Relaxed structures from a DFT study of these cases:
- a CuInP2S6-type monolayer of CuInP2Se6 in its polar form; the polar form is taken with its dipole pointing up
- a CuInP2S6-type monolayer of CuInP2Se6 at the transition state of uniform polarization reversal; the polar form is taken with its dipole pointing up

They can include metastable forms, forms that only their symmetry keeps from distorting, and reference structures, such as a clean host or a free molecule. Many lattices were held, and may come from another functional.

A free-standing sheet (1 Cu, 1 In, 2 P and 6 Se atoms), relaxed in r2SCAN+rVV10:
10
Lattice="5.5561 -3.2078 0 5.5561 3.2078 0 0 0 18" pbc="T T F"
Se 5.426 -1.11 7.255
Se 1.878 -0.937 7.251
Se 3.803 2.05 7.252
P 5.555 -3.207 7.83
In 7.408 0 8.737
P 0.001 0 10.079
Cu 3.705 -0.001 10.305
Se 7.301 -2.017 10.754
Se 9.209 0.914 10.756
Se 5.717 1.102 10.755

A free-standing sheet (1 Cu, 1 In, 2 P and 6 Se atoms), relaxed in r2SCAN+rVV10:
10
Lattice="5.5561 -3.2078 0 5.5561 3.2078 0 0 0 18" pbc="T T F"
Se 5.477 -1.086 7.309
Se 1.877 -0.992 7.309
Se 3.758 2.078 7.309
P 0 0 7.88
Cu 3.704 0 9
In 7.408 0 9
P 0 0 10.12
Se 3.758 -2.078 10.691
Se 1.877 0.992 10.691
Se 5.477 1.086 10.691

A free-standing sheet (1 Cu, 1 In, 2 P and 6 Se atoms), relaxed in r2SCAN+rVV10:
10
Lattice="5.5561 -3.2078 0 5.5561 3.2078 0 0 0 18" pbc="T T F"
Se 5.461 -1.246 7.134
Se 7.28 2.075 7.231
Se 3.67 1.891 7.456
P 5.476 3.104 7.876
Cu 4.449 0 9
In 7.338 0 9
P 5.476 -3.104 10.124
Se 3.67 -1.891 10.544
Se 7.28 -2.075 10.769
Se 5.461 1.246 10.866

A free-standing sheet (1 Cu, 1 In, 2 P and 6 Se atoms), relaxed in r2SCAN+rVV10:
10
Lattice="5.5561 -3.2078 0 5.5561 3.2078 0 0 0 18" pbc="T T F"
Se 5.52 -1.114 7.276
Se 1.899 -1.022 7.301
Se 3.782 2.055 7.334
P 0.023 -0.009 7.879
Cu 3.492 0 9
In 7.397 0 9
P 0.023 0.009 10.121
Se 3.782 -2.055 10.666
Se 1.899 1.022 10.699
Se 5.52 1.114 10.724

A free-standing sheet (1 Cu, 1 In, 2 P and 6 Se atoms), relaxed in r2SCAN+rVV10 while held at one point of the path of reversal:
10
Lattice="5.5561 -3.2078 0 5.5561 3.2078 0 0 0 18" pbc="T T F"
Se 5.461 -1.247 7.149
Se 7.279 2.074 7.246
Se 3.67 1.889 7.473
P 5.476 3.103 7.893
Cu 4.453 -0.002 9.015
In 7.339 -0.001 9.015
P 5.476 -3.103 10.14
Se 3.669 -1.889 10.558
Se 7.278 -2.073 10.787
Se 5.46 1.247 10.882

A free-standing sheet (1 Cu, 1 In, 2 P and 6 Se atoms), relaxed in r2SCAN+rVV10 while held at one point of the path of reversal:
10
Lattice="5.5561 -3.2078 0 5.5561 3.2078 0 0 0 18" pbc="T T F"
Se 5.476 -1.083 7.308
Se 1.873 -0.99 7.311
Se 3.755 2.08 7.309
P 11.109 0.001 7.88
Cu 3.736 -0.02 9.001
In 7.407 -0.001 9.001
P 5.552 -3.204 10.12
Se 3.752 -2.073 10.689
Se 1.872 0.994 10.693
Se 5.472 1.089 10.692

A free-standing sheet (1 Cu, 1 In, 2 P and 6 Se atoms), relaxed in PBEsol with the lattice free:
10
Lattice="5.5135 -3.1832 0 5.5135 3.1832 0 0 0 18" pbc="T T F"
Se 5.319 -1.073 7.303
Se 1.925 -0.886 7.303
Se 3.784 1.96 7.303
P 0 0 7.863
In 7.351 0 8.74
P 0 0 10.114
Cu 3.676 0 10.342
Se 7.256 -1.967 10.784
Se 9.102 0.901 10.784
Se 5.696 1.066 10.784

A free-standing sheet (1 Cu, 1 In, 2 P and 6 Se atoms), relaxed in PBEsol:
10
Lattice="5.5135 -3.1832 0 5.5135 3.1832 0 0 0 18" pbc="T T F"
Se 5.315 -1.072 7.266
Se 1.922 -0.886 7.261
Se 3.782 1.96 7.263
P 5.512 -3.183 7.823
In 7.351 0.001 8.699
P 0.001 0 10.074
Cu 3.678 -0.001 10.302
Se 7.259 -1.967 10.741
Se 9.104 0.9 10.745
Se 5.697 1.065 10.744

A free-standing sheet (1 Cu, 1 In, 2 P and 6 Se atoms), relaxed in PBEsol:
10
Lattice="5.5135 -3.1832 0 5.5135 3.1832 0 0 0 18" pbc="T T F"
Se 5.402 -1.23 7.12
Se 7.251 2.06 7.224
Se 3.624 1.811 7.481
P 5.425 3.066 7.875
Cu 4.449 0 9
In 7.283 0 9
P 5.425 -3.066 10.125
Se 3.624 -1.811 10.519
Se 7.251 -2.06 10.776
Se 5.402 1.23 10.88

A free-standing sheet (1 Cu, 1 In, 2 P and 6 Se atoms), relaxed in PBEsol:
10
Lattice="5.5135 -3.1832 0 5.5135 3.1832 0 0 0 18" pbc="T T F"
Se 1.907 -0.97 7.319
Se 5.4 -1.047 7.319
Se 3.72 2.017 7.319
P 0 0 7.878
Cu 3.675 0 9
In 7.352 0 9
P 0 0 10.122
Se 3.72 -2.017 10.681
Se 1.907 0.97 10.681
Se 5.4 1.047 10.681

A free-standing sheet (1 Cu, 1 In, 2 P and 6 Se atoms), relaxed in PBEsol while held at one point of the path of reversal:
10
Lattice="5.5135 -3.1832 0 5.5135 3.1832 0 0 0 18" pbc="T T F"
Se 5.401 -1.23 7.136
Se 7.25 2.061 7.24
Se 3.624 1.81 7.497
P 5.425 3.066 7.891
Cu 4.45 -0.001 9.016
In 7.284 0 9.016
P 5.425 -3.065 10.141
Se 3.623 -1.81 10.535
Se 7.25 -2.06 10.792
Se 5.401 1.231 10.896

A free-standing sheet (1 Cu, 1 In, 2 P and 6 Se atoms), relaxed in PBEsol while held at one point of the path of reversal:
10
Lattice="5.5135 -3.1832 0 5.5135 3.1832 0 0 0 18" pbc="T T F"
Se 1.905 -0.967 7.32
Se 5.4 -1.044 7.321
Se 3.719 2.02 7.317
P 5.512 -3.182 7.878
Cu 3.686 -0.007 9.001
In 7.352 0 9.001
P 5.512 -3.183 10.123
Se 3.718 -2.018 10.683
Se 1.905 0.968 10.682
Se 5.398 1.047 10.68

A free-standing sheet (1 Cu, 1 In, 2 P and 6 Se atoms), relaxed in LDA with the lattice free:
10
Lattice="5.4587 -3.1516 0 5.4587 3.1516 0 0 0 18" pbc="T T F"
Se 5.237 -1.046 7.323
Se 1.934 -0.861 7.323
Se 3.746 1.907 7.323
P 0 0 7.866
In 7.278 0 8.728
P 0 0 10.106
Cu 3.639 0 10.347
Se 7.191 -1.935 10.768
Se 8.997 0.892 10.768
Se 5.646 1.043 10.768

A free-standing sheet (1 Cu, 1 In, 2 P and 6 Se atoms), relaxed in LDA:
10
Lattice="5.4587 -3.1516 0 5.4587 3.1516 0 0 0 18" pbc="T T F"
Se 5.234 -1.046 7.284
Se 1.932 -0.861 7.279
Se 3.745 1.908 7.282
P 5.457 -3.151 7.824
In 7.278 0.001 8.686
P 0.001 0 10.064
Cu 3.642 -0.001 10.306
Se 7.193 -1.935 10.724
Se 8.999 0.891 10.727
Se 5.648 1.043 10.726

A free-standing sheet (1 Cu, 1 In, 2 P and 6 Se atoms), relaxed in LDA:
10
Lattice="5.4587 -3.1516 0 5.4587 3.1516 0 0 0 18" pbc="T T F"
Se 5.334 -1.211 7.127
Se 7.197 2.044 7.237
Se 3.578 1.768 7.498
P 5.369 3.031 7.879
Cu 4.42 0 9
In 7.209 0 9
P 5.369 -3.031 10.121
Se 3.578 -1.768 10.502
Se 7.197 -2.044 10.763
Se 5.334 1.211 10.873

A free-standing sheet (1 Cu, 1 In, 2 P and 6 Se atoms), relaxed in LDA:
10
Lattice="5.4587 -3.1516 0 5.4587 3.1516 0 0 0 18" pbc="T T F"
Se 1.906 -0.958 7.333
Se 5.335 -1.022 7.333
Se 3.676 1.98 7.333
P 0 0 7.882
Cu 3.639 0 9
In 7.279 0 9
P 0 0 10.118
Se 3.676 -1.98 10.667
Se 1.906 0.958 10.667
Se 5.335 1.022 10.667

A free-standing sheet (1 Cu, 1 In, 2 P and 6 Se atoms), relaxed in LDA while held at one point of the path of reversal:
10
Lattice="5.4587 -3.1516 0 5.4587 3.1516 0 0 0 18" pbc="T T F"
Se 1.905 -0.956 7.334
Se 5.335 -1.019 7.335
Se 3.675 1.983 7.332
P 5.458 -3.15 7.882
Cu 3.646 -0.005 9.001
In 7.279 0 9.001
P 5.458 3.151 10.119
Se 3.675 -1.981 10.669
Se 1.905 0.956 10.668
Se 5.334 1.021 10.666
